Relaxed structures from a DFT study of an adlayer of C6H6 on Al-terminated γ-TiAl(110)

They can include metastable forms and reference structures, such as a clean host or a free molecule. Learned potentials proposed many of the starting structures, and made any amorphous part.

A slab (Al64C12H12Ti48), relaxed in rev-vdW-DF2 with the first 64 atoms held:
136
Lattice="13.8647 0 0 -4.3372 13.1689 0 0 0 27.5" pbc="T T F"
Al 5.795 0.823 6
Al 12.727 0.823 6
Al 3.519 2.469 6
Al 10.452 2.469 6
Al 1.244 4.115 6
Al 8.177 4.115 6
Al -1.031 5.761 6
Al 5.901 5.761 6
Al 3.626 7.407 6
Al 10.559 7.407 6
Al 1.351 9.054 6
Al 8.283 9.054 6
Al -0.924 10.7 6
Al 6.008 10.7 6
Al -3.2 12.346 6
Al 3.733 12.346 6
Ti 3.466 0 7.404
Ti 10.399 0 7.404
Ti 1.191 1.646 7.404
Ti 8.123 1.646 7.404
Ti -1.084 3.292 7.404
Ti 5.848 3.292 7.404
Ti 3.573 4.938 7.404
Ti 10.505 4.938 7.404
Ti 1.298 6.584 7.404
Ti 8.23 6.584 7.404
Ti -0.978 8.23 7.404
Ti 5.955 8.23 7.404
Ti -3.253 9.877 7.404
Ti 3.679 9.877 7.404
Ti 1.404 11.523 7.404
Ti 8.337 11.523 7.404
Al 5.795 0.823 8.808
Al 12.727 0.823 8.808
Al 3.519 2.469 8.808
Al 10.452 2.469 8.808
Al 1.244 4.115 8.808
Al 8.177 4.115 8.808
Al -1.031 5.761 8.808
Al 5.901 5.761 8.808
Al 3.626 7.407 8.808
Al 10.559 7.407 8.808
Al 1.351 9.054 8.808
Al 8.283 9.054 8.808
Al -0.924 10.7 8.808
Al 6.008 10.7 8.808
Al -3.2 12.346 8.808
Al 3.733 12.346 8.808
Ti 3.466 0 10.212
Ti 10.399 0 10.212
Ti 1.191 1.646 10.212
Ti 8.123 1.646 10.212
Ti -1.084 3.292 10.212
Ti 5.848 3.292 10.212
Ti 3.573 4.938 10.212
Ti 10.505 4.938 10.212
Ti 1.298 6.584 10.212
Ti 8.23 6.584 10.212
Ti -0.978 8.23 10.212
Ti 5.955 8.23 10.212
Ti -3.253 9.877 10.212
Ti 3.679 9.877 10.212
Ti 1.404 11.523 10.212
Ti 8.337 11.523 10.212
Al 5.793 0.824 11.628
Al 12.727 0.823 11.631
Al 3.519 2.47 11.631
Al 10.45 2.47 11.633
Al 1.245 4.115 11.631
Al 8.178 4.114 11.633
Al -1.029 5.76 11.627
Al 5.902 5.761 11.631
Al 3.626 7.408 11.631
Al 10.557 7.409 11.627
Al 1.35 9.054 11.633
Al 8.283 9.054 11.631
Al -0.923 10.699 11.633
Al 6.009 10.699 11.631
Al -3.199 12.345 11.631
Al 3.734 12.345 11.628
Ti 3.469 0.002 13.048
Ti 1.189 1.643 13.049
Ti 8.115 1.634 13.049
Ti -1.083 3.295 13.047
Ti 5.847 3.289 13.048
Ti 3.575 4.941 13.049
Ti 10.514 4.951 13.049
Ti 1.295 6.582 13.048
Ti 8.232 6.586 13.048
Ti -0.986 8.218 13.048
Ti 5.953 8.228 13.049
Ti 3.68 9.879 13.048
Ti 10.611 9.874 13.048
Ti 1.413 11.535 13.049
Ti 8.338 11.525 13.049
Ti 6.059 13.167 13.048
Al 5.792 0.825 14.382
Al 12.724 0.826 14.367
Al 3.518 2.47 14.362
Al 10.449 2.472 14.363
Al 1.245 4.114 14.361
Al 8.18 4.113 14.363
Al -1.028 5.759 14.381
Al 5.905 5.759 14.367
Al 3.622 7.41 14.367
Al 10.555 7.409 14.38
Al 1.347 9.056 14.363
Al 8.282 9.054 14.361
Al -0.921 10.697 14.363
Al 6.009 10.699 14.362
Al -3.196 12.343 14.367
Al 3.736 12.343 14.381
H -1.136 4.31 17.548
H 0.3 6.347 17.535
C -0.788 6.446 17.548
H 9.206 6.793 17.55
C 11.1 7.839 17.55
H -0.745 8.605 17.534
H 10.642 8.83 17.539
C 5.528 0.091 17.581
H 4.439 0.179 17.572
C 7.715 1.132 17.578
C 6.323 1.244 17.573
H 8.335 2.03 17.558
H 5.855 2.23 17.562
H 10.251 4.534 17.56
C -1.594 5.301 17.555
C 10.88 5.427 17.568
C 10.293 6.694 17.557
C -1.374 7.713 17.554
H 3.649 10.9 17.574
H 1.17 11.1 17.585
C 3.181 11.887 17.581
C 1.789 11.999 17.592
C 3.977 13.039 17.574
H 5.065 12.951 17.561

A slab (Al64C12H12Ti48), relaxed in rev-vdW-DF2 with the first 64 atoms held:
136
Lattice="13.8647 0 0 -4.3372 13.1689 0 0 0 27.5" pbc="T T F"
Al 5.795 0.823 6
Al 12.727 0.823 6
Al 3.519 2.469 6
Al 10.452 2.469 6
Al 1.244 4.115 6
Al 8.177 4.115 6
Al -1.031 5.761 6
Al 5.901 5.761 6
Al 3.626 7.407 6
Al 10.559 7.407 6
Al 1.351 9.054 6
Al 8.283 9.054 6
Al -0.924 10.7 6
Al 6.008 10.7 6
Al -3.2 12.346 6
Al 3.733 12.346 6
Ti 3.466 0 7.404
Ti 10.399 0 7.404
Ti 1.191 1.646 7.404
Ti 8.123 1.646 7.404
Ti -1.084 3.292 7.404
Ti 5.848 3.292 7.404
Ti 3.573 4.938 7.404
Ti 10.505 4.938 7.404
Ti 1.298 6.584 7.404
Ti 8.23 6.584 7.404
Ti -0.978 8.23 7.404
Ti 5.955 8.23 7.404
Ti -3.253 9.877 7.404
Ti 3.679 9.877 7.404
Ti 1.404 11.523 7.404
Ti 8.337 11.523 7.404
Al 5.795 0.823 8.808
Al 12.727 0.823 8.808
Al 3.519 2.469 8.808
Al 10.452 2.469 8.808
Al 1.244 4.115 8.808
Al 8.177 4.115 8.808
Al -1.031 5.761 8.808
Al 5.901 5.761 8.808
Al 3.626 7.407 8.808
Al 10.559 7.407 8.808
Al 1.351 9.054 8.808
Al 8.283 9.054 8.808
Al -0.924 10.7 8.808
Al 6.008 10.7 8.808
Al -3.2 12.346 8.808
Al 3.733 12.346 8.808
Ti 3.466 0 10.212
Ti 10.399 0 10.212
Ti 1.191 1.646 10.212
Ti 8.123 1.646 10.212
Ti -1.084 3.292 10.212
Ti 5.848 3.292 10.212
Ti 3.573 4.938 10.212
Ti 10.505 4.938 10.212
Ti 1.298 6.584 10.212
Ti 8.23 6.584 10.212
Ti -0.978 8.23 10.212
Ti 5.955 8.23 10.212
Ti -3.253 9.877 10.212
Ti 3.679 9.877 10.212
Ti 1.404 11.523 10.212
Ti 8.337 11.523 10.212
Al 5.792 0.822 11.632
Al 12.725 0.822 11.632
Al 3.519 2.468 11.632
Al 10.451 2.468 11.632
Al 1.245 4.116 11.632
Al 8.177 4.116 11.632
Al -1.028 5.762 11.632
Al 5.904 5.762 11.632
Al 3.631 7.407 11.631
Al 10.563 7.407 11.631
Al 1.354 9.053 11.626
Al 8.286 9.053 11.626
Al -0.927 10.701 11.626
Al 6.006 10.701 11.626
Al -3.204 12.346 11.631
Al 3.728 12.346 11.631
Ti 1.307 6.589 13.048
Ti 8.239 6.589 13.048
Ti -0.964 8.242 13.046
Ti 5.968 8.242 13.046
Ti -3.252 9.877 13.042
Ti 3.68 9.877 13.042
Ti 1.391 11.511 13.046
Ti 8.323 11.511 13.046
Ti -0.88 13.164 13.048
Ti 6.052 13.164 13.048
Ti 1.188 1.648 13.051
Ti 8.12 1.648 13.051
Ti -1.084 3.292 13.052
Ti 5.848 3.292 13.052
Ti 3.576 4.936 13.051
Ti 10.508 4.936 13.051
Al 5.788 0.815 14.365
Al 12.72 0.815 14.364
Al 3.518 2.465 14.367
Al 10.451 2.466 14.367
Al 1.245 4.119 14.367
Al 8.178 4.119 14.367
Al -1.024 5.769 14.365
Al 5.909 5.769 14.365
Al 3.638 7.412 14.359
Al 10.57 7.412 14.36
Al 1.359 9.053 14.378
Al 8.291 9.054 14.378
Al -0.932 10.7 14.378
Al 6.001 10.7 14.378
Al -3.211 12.341 14.359
Al 3.721 12.341 14.36
H 0.653 7.429 17.56
H 7.885 7.51 17.558
H 5.462 8.069 17.561
H -1.683 8.283 17.567
C 0.464 8.505 17.577
C 7.565 8.554 17.574
C 6.205 8.868 17.579
C -0.846 8.985 17.583
H 2.562 9.026 17.58
H 9.583 9.331 17.576
C 1.537 9.404 17.579
C 8.519 9.579 17.58
C 5.799 10.205 17.575
C -1.084 10.361 17.578
H 4.735 10.452 17.569
H -2.109 10.739 17.577
C 1.298 10.781 17.588
C 8.113 10.915 17.591
C 6.753 11.23 17.581
C -0.012 11.261 17.581
H 2.135 11.482 17.577
H 8.857 11.715 17.583
H -0.202 12.336 17.567
H 6.433 12.274 17.57

A slab (Al64C18H18Ti48), relaxed in rev-vdW-DF2 with the first 64 atoms held:
148
Lattice="13.8647 0 0 -4.3372 13.1689 0 0 0 27.5" pbc="T T F"
Al 5.795 0.823 6
Al 12.727 0.823 6
Al 3.519 2.469 6
Al 10.452 2.469 6
Al 1.244 4.115 6
Al 8.177 4.115 6
Al -1.031 5.761 6
Al 5.901 5.761 6
Al 3.626 7.407 6
Al 10.559 7.407 6
Al 1.351 9.054 6
Al 8.283 9.054 6
Al -0.924 10.7 6
Al 6.008 10.7 6
Al -3.2 12.346 6
Al 3.733 12.346 6
Ti 3.466 0 7.404
Ti 10.399 0 7.404
Ti 1.191 1.646 7.404
Ti 8.123 1.646 7.404
Ti -1.084 3.292 7.404
Ti 5.848 3.292 7.404
Ti 3.573 4.938 7.404
Ti 10.505 4.938 7.404
Ti 1.298 6.584 7.404
Ti 8.23 6.584 7.404
Ti -0.978 8.23 7.404
Ti 5.955 8.23 7.404
Ti -3.253 9.877 7.404
Ti 3.679 9.877 7.404
Ti 1.404 11.523 7.404
Ti 8.337 11.523 7.404
Al 5.795 0.823 8.808
Al 12.727 0.823 8.808
Al 3.519 2.469 8.808
Al 10.452 2.469 8.808
Al 1.244 4.115 8.808
Al 8.177 4.115 8.808
Al -1.031 5.761 8.808
Al 5.901 5.761 8.808
Al 3.626 7.407 8.808
Al 10.559 7.407 8.808
Al 1.351 9.054 8.808
Al 8.283 9.054 8.808
Al -0.924 10.7 8.808
Al 6.008 10.7 8.808
Al -3.2 12.346 8.808
Al 3.733 12.346 8.808
Ti 3.466 0 10.212
Ti 10.399 0 10.212
Ti 1.191 1.646 10.212
Ti 8.123 1.646 10.212
Ti -1.084 3.292 10.212
Ti 5.848 3.292 10.212
Ti 3.573 4.938 10.212
Ti 10.505 4.938 10.212
Ti 1.298 6.584 10.212
Ti 8.23 6.584 10.212
Ti -0.978 8.23 10.212
Ti 5.955 8.23 10.212
Ti -3.253 9.877 10.212
Ti 3.679 9.877 10.212
Ti 1.404 11.523 10.212
Ti 8.337 11.523 10.212
Al 5.795 0.821 11.632
Al 12.726 0.824 11.633
Al 3.521 2.467 11.627
Al 10.452 2.469 11.633
Al 1.243 4.117 11.627
Al 8.177 4.115 11.633
Al -1.031 5.764 11.632
Al 5.902 5.761 11.633
Al 3.63 7.405 11.632
Al 10.561 7.409 11.632
Al 1.353 9.052 11.626
Al 8.286 9.053 11.627
Al -0.926 10.701 11.626
Al 6.006 10.7 11.627
Al -3.203 12.348 11.632
Al 3.731 12.345 11.632
Ti 3.462 -0.001 13.044
Ti 1.197 1.661 13.048
Ti 5.846 3.287 13.05
Ti 3.567 4.925 13.048
Ti 1.302 6.587 13.044
Ti 8.235 6.588 13.05
Ti -0.968 8.244 13.046
Ti 5.966 8.24 13.048
Ti -3.253 9.881 13.045
Ti 3.68 9.873 13.044
Ti 1.395 11.509 13.046
Ti 8.325 11.513 13.048
Ti 6.056 13.165 13.049
Ti 8.124 1.648 13.052
Ti -1.082 3.298 13.05
Ti 10.504 4.937 13.051
Al 5.791 0.813 14.361
Al 12.728 0.823 14.364
Al 3.522 2.463 14.376
Al 10.455 2.467 14.369
Al 1.243 4.123 14.376
Al 8.174 4.118 14.369
Al -1.027 5.772 14.362
Al 5.901 5.762 14.364
Al 3.633 7.403 14.36
Al 10.567 7.414 14.361
Al 1.358 9.05 14.377
Al 8.29 9.054 14.377
Al -0.929 10.705 14.377
Al 6.003 10.7 14.376
Al 3.724 12.339 14.361
Al -3.206 12.351 14.361
H 1.191 1.166 17.558
H 3.683 1.194 17.567
C 1.728 2.116 17.582
C 3.125 2.133 17.578
H -0.075 3.307 17.561
C 1.017 3.318 17.579
C 3.813 3.352 17.585
H 4.905 3.363 17.569
C 1.705 4.537 17.587
C 3.102 4.553 17.597
H 1.147 5.476 17.581
H 3.639 5.504 17.585
H 6.784 7.446 17.606
H -0.605 7.594 17.643
H 9.106 8.332 17.624
C 6.954 8.525 17.624
H 4.853 9.018 17.604
C 8.26 9.024 17.621
C 5.873 9.406 17.622
H -2.186 9.51 17.64
H 2.72 10.344 17.647
C 8.483 10.405 17.623
C 6.097 10.787 17.619
H 9.504 10.793 17.605
C 7.403 11.286 17.622
H 5.252 11.48 17.619
H 7.573 12.364 17.603
H 1.853 8.01 17.655
C -0.221 8.616 17.663
C 1.156 8.851 17.659
C -1.11 9.691 17.659
C 1.644 10.162 17.663
C -0.622 11.002 17.663
C 0.755 11.237 17.671
H -1.317 11.844 17.661
H 1.139 12.259 17.658

A slab (Al64C18H18Ti48), relaxed in rev-vdW-DF2 with the first 64 atoms held:
148
Lattice="13.8647 0 0 -4.3372 13.1689 0 0 0 27.5" pbc="T T F"
Al 5.795 0.823 6
Al 12.727 0.823 6
Al 3.519 2.469 6
Al 10.452 2.469 6
Al 1.244 4.115 6
Al 8.177 4.115 6
Al -1.031 5.761 6
Al 5.901 5.761 6
Al 3.626 7.407 6
Al 10.559 7.407 6
Al 1.351 9.054 6
Al 8.283 9.054 6
Al -0.924 10.7 6
Al 6.008 10.7 6
Al -3.2 12.346 6
Al 3.733 12.346 6
Ti 3.466 0 7.404
Ti 10.399 0 7.404
Ti 1.191 1.646 7.404
Ti 8.123 1.646 7.404
Ti -1.084 3.292 7.404
Ti 5.848 3.292 7.404
Ti 3.573 4.938 7.404
Ti 10.505 4.938 7.404
Ti 1.298 6.584 7.404
Ti 8.23 6.584 7.404
Ti -0.978 8.23 7.404
Ti 5.955 8.23 7.404
Ti -3.253 9.877 7.404
Ti 3.679 9.877 7.404
Ti 1.404 11.523 7.404
Ti 8.337 11.523 7.404
Al 5.795 0.823 8.808
Al 12.727 0.823 8.808
Al 3.519 2.469 8.808
Al 10.452 2.469 8.808
Al 1.244 4.115 8.808
Al 8.177 4.115 8.808
Al -1.031 5.761 8.808
Al 5.901 5.761 8.808
Al 3.626 7.407 8.808
Al 10.559 7.407 8.808
Al 1.351 9.054 8.808
Al 8.283 9.054 8.808
Al -0.924 10.7 8.808
Al 6.008 10.7 8.808
Al -3.2 12.346 8.808
Al 3.733 12.346 8.808
Ti 3.466 0 10.212
Ti 10.399 0 10.212
Ti 1.191 1.646 10.212
Ti 8.123 1.646 10.212
Ti -1.084 3.292 10.212
Ti 5.848 3.292 10.212
Ti 3.573 4.938 10.212
Ti 10.505 4.938 10.212
Ti 1.298 6.584 10.212
Ti 8.23 6.584 10.212
Ti -0.978 8.23 10.212
Ti 5.955 8.23 10.212
Ti -3.253 9.877 10.212
Ti 3.679 9.877 10.212
Ti 1.404 11.523 10.212
Ti 8.337 11.523 10.212
Al 5.797 0.824 11.632
Al 12.731 0.82 11.632
Al 3.521 2.469 11.627
Al 10.454 2.467 11.626
Al 1.242 4.115 11.627
Al 8.174 4.117 11.626
Al -1.034 5.76 11.632
Al 5.898 5.764 11.632
Al 3.625 7.408 11.633
Al 10.558 7.405 11.632
Al 1.351 9.053 11.633
Al 8.284 9.052 11.627
Al -0.924 10.699 11.633
Al 6.007 10.701 11.627
Al -3.199 12.345 11.633
Al 3.733 12.348 11.632
Ti 3.471 0.003 13.049
Ti 10.403 0.001 13.044
Ti 1.202 1.656 13.048
Ti 8.133 1.66 13.046
Ti 5.847 3.296 13.044
Ti 12.779 3.287 13.045
Ti 3.561 4.929 13.047
Ti 10.495 4.925 13.046
Ti 8.226 6.583 13.044
Ti 5.96 8.244 13.048
Ti 3.681 9.883 13.049
Ti 10.61 9.871 13.05
Ti 8.331 11.509 13.048
Ti 1.292 6.58 13.05
Ti -0.977 8.231 13.052
Ti 1.404 11.522 13.052
Al 5.803 0.83 14.36
Al 12.734 0.818 14.361
Al 3.524 2.468 14.377
Al 10.457 2.464 14.376
Al 1.237 4.113 14.377
Al 8.17 4.119 14.376
Al -1.04 5.754 14.362
Al 5.894 5.766 14.361
Al 3.626 7.408 14.364
Al 10.554 7.397 14.361
Al 8.284 9.047 14.377
Al 1.353 9.052 14.369
Al -0.927 10.702 14.369
Al 6.006 10.705 14.377
Al -3.2 12.346 14.364
Al 3.737 12.357 14.361
H 1.722 0.797 17.628
H 4.12 1.442 17.589
H 11.268 1.712 17.649
C 2 1.852 17.635
C 3.35 2.217 17.602
C 1.014 2.838 17.647
C 3.711 3.568 17.591
H 4.765 3.851 17.55
C 1.375 4.19 17.633
H 11.591 4.182 17.623
C 2.724 4.554 17.61
H 0.603 4.963 17.645
H 3.003 5.61 17.582
H 9.616 5.693 17.637
H 7.499 7.364 17.586
H 5.177 8.258 17.593
C 7.329 8.442 17.606
C 6.027 8.943 17.611
H 9.438 8.931 17.603
C 8.418 9.322 17.606
C 5.811 10.324 17.607
H 4.79 10.714 17.602
C 8.202 10.703 17.614
C 6.899 11.203 17.609
H 9.052 11.388 17.597
H 6.729 12.282 17.593
H 8.967 0.755 17.659
C 9.109 1.838 17.671
H 6.994 2.266 17.671
C 10.4 2.377 17.654
H -0.041 2.555 17.652
C 8.002 2.685 17.677
C 10.583 3.763 17.651
C 8.184 4.072 17.669
C 9.475 4.611 17.658
H 7.317 4.736 17.675

A slab (Al64C18H18Ti48), relaxed in rev-vdW-DF2 with the first 64 atoms held:
148
Lattice="13.8647 0 0 -4.3372 13.1689 0 0 0 27.5" pbc="T T F"
Al 5.795 0.823 6
Al 12.727 0.823 6
Al 3.519 2.469 6
Al 10.452 2.469 6
Al 1.244 4.115 6
Al 8.177 4.115 6
Al -1.031 5.761 6
Al 5.901 5.761 6
Al 3.626 7.407 6
Al 10.559 7.407 6
Al 1.351 9.054 6
Al 8.283 9.054 6
Al -0.924 10.7 6
Al 6.008 10.7 6
Al -3.2 12.346 6
Al 3.733 12.346 6
Ti 3.466 0 7.404
Ti 10.399 0 7.404
Ti 1.191 1.646 7.404
Ti 8.123 1.646 7.404
Ti -1.084 3.292 7.404
Ti 5.848 3.292 7.404
Ti 3.573 4.938 7.404
Ti 10.505 4.938 7.404
Ti 1.298 6.584 7.404
Ti 8.23 6.584 7.404
Ti -0.978 8.23 7.404
Ti 5.955 8.23 7.404
Ti -3.253 9.877 7.404
Ti 3.679 9.877 7.404
Ti 1.404 11.523 7.404
Ti 8.337 11.523 7.404
Al 5.795 0.823 8.808
Al 12.727 0.823 8.808
Al 3.519 2.469 8.808
Al 10.452 2.469 8.808
Al 1.244 4.115 8.808
Al 8.177 4.115 8.808
Al -1.031 5.761 8.808
Al 5.901 5.761 8.808
Al 3.626 7.407 8.808
Al 10.559 7.407 8.808
Al 1.351 9.054 8.808
Al 8.283 9.054 8.808
Al -0.924 10.7 8.808
Al 6.008 10.7 8.808
Al -3.2 12.346 8.808
Al 3.733 12.346 8.808
Ti 3.466 0 10.212
Ti 10.399 0 10.212
Ti 1.191 1.646 10.212
Ti 8.123 1.646 10.212
Ti -1.084 3.292 10.212
Ti 5.848 3.292 10.212
Ti 3.573 4.938 10.212
Ti 10.505 4.938 10.212
Ti 1.298 6.584 10.212
Ti 8.23 6.584 10.212
Ti -0.978 8.23 10.212
Ti 5.955 8.23 10.212
Ti -3.253 9.877 10.212
Ti 3.679 9.877 10.212
Ti 1.404 11.523 10.212
Ti 8.337 11.523 10.212
Al 5.792 0.824 11.626
Al 12.725 0.824 11.626
Al 3.516 2.468 11.632
Al 10.448 2.471 11.632
Al 1.244 4.112 11.632
Al 8.175 4.116 11.633
Al -1.03 5.759 11.627
Al 5.901 5.761 11.633
Al 3.626 7.407 11.633
Al 10.558 7.409 11.627
Al 1.351 9.053 11.633
Al 8.284 9.056 11.632
Al -0.921 10.696 11.632
Al 6.01 10.701 11.632
Al -3.198 12.344 11.626
Al 3.735 12.345 11.627
Ti 10.397 0.004 13.044
Ti 1.179 1.631 13.046
Ti 8.11 1.636 13.048
Ti 12.775 3.29 13.044
Ti 10.511 4.952 13.046
Ti 1.296 6.578 13.05
Ti 8.232 6.59 13.049
Ti -0.983 8.215 13.049
Ti -3.249 9.877 13.044
Ti 3.685 9.88 13.049
Ti 1.416 11.534 13.047
Ti 8.346 11.536 13.045
Ti -0.872 13.164 13.043
Ti 5.842 3.288 13.05
Ti 3.574 4.94 13.052
Ti 5.954 8.23 13.052
Al 5.786 0.822 14.377
Al 12.719 0.827 14.375
Al 3.509 2.461 14.359
Al 10.444 2.474 14.36
Al 1.24 4.103 14.359
Al 8.176 4.115 14.363
Al -1.029 5.754 14.377
Al 5.904 5.76 14.369
Al 3.623 7.41 14.369
Al 10.557 7.412 14.377
Al 1.351 9.054 14.362
Al 8.287 9.064 14.361
Al -0.917 10.695 14.36
Al 6.016 10.707 14.361
Al -3.194 12.34 14.375
Al 3.737 12.346 14.377
H 5.329 1.944 17.538
H 11.854 4.021 17.511
H -0.012 12.83 17.512
C 8.186 0.09 17.631
H 9.272 0.209 17.642
C 12.643 0.707 17.649
C 5.973 1.062 17.565
C 7.361 1.216 17.607
H 11.728 1.304 17.646
H 7.799 2.216 17.593
H 9.633 5.144 17.566
C 11.794 5.11 17.569
H 0.076 5.386 17.564
C 10.549 5.739 17.599
C -0.9 5.875 17.585
C 10.473 7.133 17.64
C -0.976 7.271 17.636
H -0.061 7.866 17.634
H 9.334 10.627 17.601
H 1.46 10.823 17.576
H 3.93 11.095 17.641
C 9.394 11.717 17.635
C 1.897 11.824 17.597
C 3.286 11.977 17.625
H 7.253 11.987 17.597
C 8.227 12.48 17.633
C 1.073 12.949 17.561
C 1.193 0.576 17.678
H 2.167 1.071 17.679
C 0.026 1.339 17.674
H 0.088 2.43 17.674
H 9.497 7.623 17.66
C -2.221 7.899 17.661
H -2.282 8.99 17.68
H -2.309 11.75 17.658
C -3.223 12.349 17.655

A slab (Al64C18H18Ti48), relaxed in rev-vdW-DF2 with the first 64 atoms held:
148
Lattice="13.8647 0 0 -4.3372 13.1689 0 0 0 27.5" pbc="T T F"
Al 5.795 0.823 6
Al 12.727 0.823 6
Al 3.519 2.469 6
Al 10.452 2.469 6
Al 1.244 4.115 6
Al 8.177 4.115 6
Al -1.031 5.761 6
Al 5.901 5.761 6
Al 3.626 7.407 6
Al 10.559 7.407 6
Al 1.351 9.054 6
Al 8.283 9.054 6
Al -0.924 10.7 6
Al 6.008 10.7 6
Al -3.2 12.346 6
Al 3.733 12.346 6
Ti 3.466 0 7.404
Ti 10.399 0 7.404
Ti 1.191 1.646 7.404
Ti 8.123 1.646 7.404
Ti -1.084 3.292 7.404
Ti 5.848 3.292 7.404
Ti 3.573 4.938 7.404
Ti 10.505 4.938 7.404
Ti 1.298 6.584 7.404
Ti 8.23 6.584 7.404
Ti -0.978 8.23 7.404
Ti 5.955 8.23 7.404
Ti -3.253 9.877 7.404
Ti 3.679 9.877 7.404
Ti 1.404 11.523 7.404
Ti 8.337 11.523 7.404
Al 5.795 0.823 8.808
Al 12.727 0.823 8.808
Al 3.519 2.469 8.808
Al 10.452 2.469 8.808
Al 1.244 4.115 8.808
Al 8.177 4.115 8.808
Al -1.031 5.761 8.808
Al 5.901 5.761 8.808
Al 3.626 7.407 8.808
Al 10.559 7.407 8.808
Al 1.351 9.054 8.808
Al 8.283 9.054 8.808
Al -0.924 10.7 8.808
Al 6.008 10.7 8.808
Al -3.2 12.346 8.808
Al 3.733 12.346 8.808
Ti 3.466 0 10.212
Ti 10.399 0 10.212
Ti 1.191 1.646 10.212
Ti 8.123 1.646 10.212
Ti -1.084 3.292 10.212
Ti 5.848 3.292 10.212
Ti 3.573 4.938 10.212
Ti 10.505 4.938 10.212
Ti 1.298 6.584 10.212
Ti 8.23 6.584 10.212
Ti -0.978 8.23 10.212
Ti 5.955 8.23 10.212
Ti -3.253 9.877 10.212
Ti 3.679 9.877 10.212
Ti 1.404 11.523 10.212
Ti 8.337 11.523 10.212
Al 5.797 0.824 11.632
Al 12.731 0.82 11.632
Al 3.521 2.469 11.627
Al 10.454 2.468 11.626
Al 1.242 4.116 11.627
Al 8.174 4.117 11.626
Al -1.033 5.761 11.632
Al 5.898 5.764 11.632
Al 3.625 7.408 11.633
Al 10.558 7.405 11.632
Al 1.351 9.053 11.633
Al 8.284 9.052 11.627
Al -0.925 10.7 11.633
Al 6.007 10.701 11.627
Al -3.199 12.345 11.633
Al 3.733 12.348 11.632
Ti 3.471 0.004 13.049
Ti 10.403 0.001 13.044
Ti 1.202 1.656 13.048
Ti 8.133 1.66 13.046
Ti 5.848 3.296 13.044
Ti 12.78 3.288 13.044
Ti 3.561 4.929 13.048
Ti 10.495 4.925 13.046
Ti 1.292 6.581 13.05
Ti 8.226 6.583 13.044
Ti 5.96 8.245 13.048
Ti 3.681 9.882 13.05
Ti 8.331 11.509 13.048
Ti -0.977 8.232 13.052
Ti 10.61 9.871 13.05
Ti 1.403 11.522 13.052
Al 5.803 0.83 14.361
Al 12.734 0.819 14.36
Al 3.526 2.469 14.377
Al 10.458 2.464 14.375
Al 1.238 4.115 14.377
Al 8.17 4.12 14.375
Al -1.04 5.755 14.361
Al 5.895 5.766 14.36
Al 3.627 7.407 14.365
Al 10.554 7.398 14.361
Al 8.285 9.047 14.377
Al 1.354 9.051 14.369
Al -0.927 10.702 14.369
Al 6.006 10.706 14.377
Al -3.2 12.347 14.365
Al 3.737 12.356 14.361
H 2.368 0.782 17.604
H 8.095 1.088 17.611
H 10.586 1.14 17.608
C 2.365 1.874 17.622
H 0.212 2.027 17.608
H 4.52 2.024 17.62
C 8.623 2.044 17.627
C 10.019 2.074 17.617
C 1.158 2.572 17.624
C 3.576 2.574 17.618
H 6.811 3.218 17.608
C 7.902 3.239 17.622
C 10.694 3.299 17.616
H 11.786 3.32 17.599
C 1.16 3.971 17.618
C 3.578 3.972 17.62
H 0.216 4.521 17.62
H 4.524 4.519 17.601
C 8.577 4.465 17.62
C 9.974 4.495 17.625
C 2.371 4.671 17.618
H 8.011 5.399 17.614
H 10.502 5.451 17.607
H 2.368 5.763 17.598
H 6.238 7.534 17.596
H 8.7 7.924 17.6
C 6.631 8.553 17.613
C 8.011 8.772 17.604
H 4.674 9.469 17.591
C 5.753 9.637 17.608
C 8.515 10.077 17.603
H 9.594 10.245 17.583
C 6.257 10.943 17.607
C 7.637 11.162 17.611
H 5.568 11.79 17.606
H 8.03 12.181 17.592
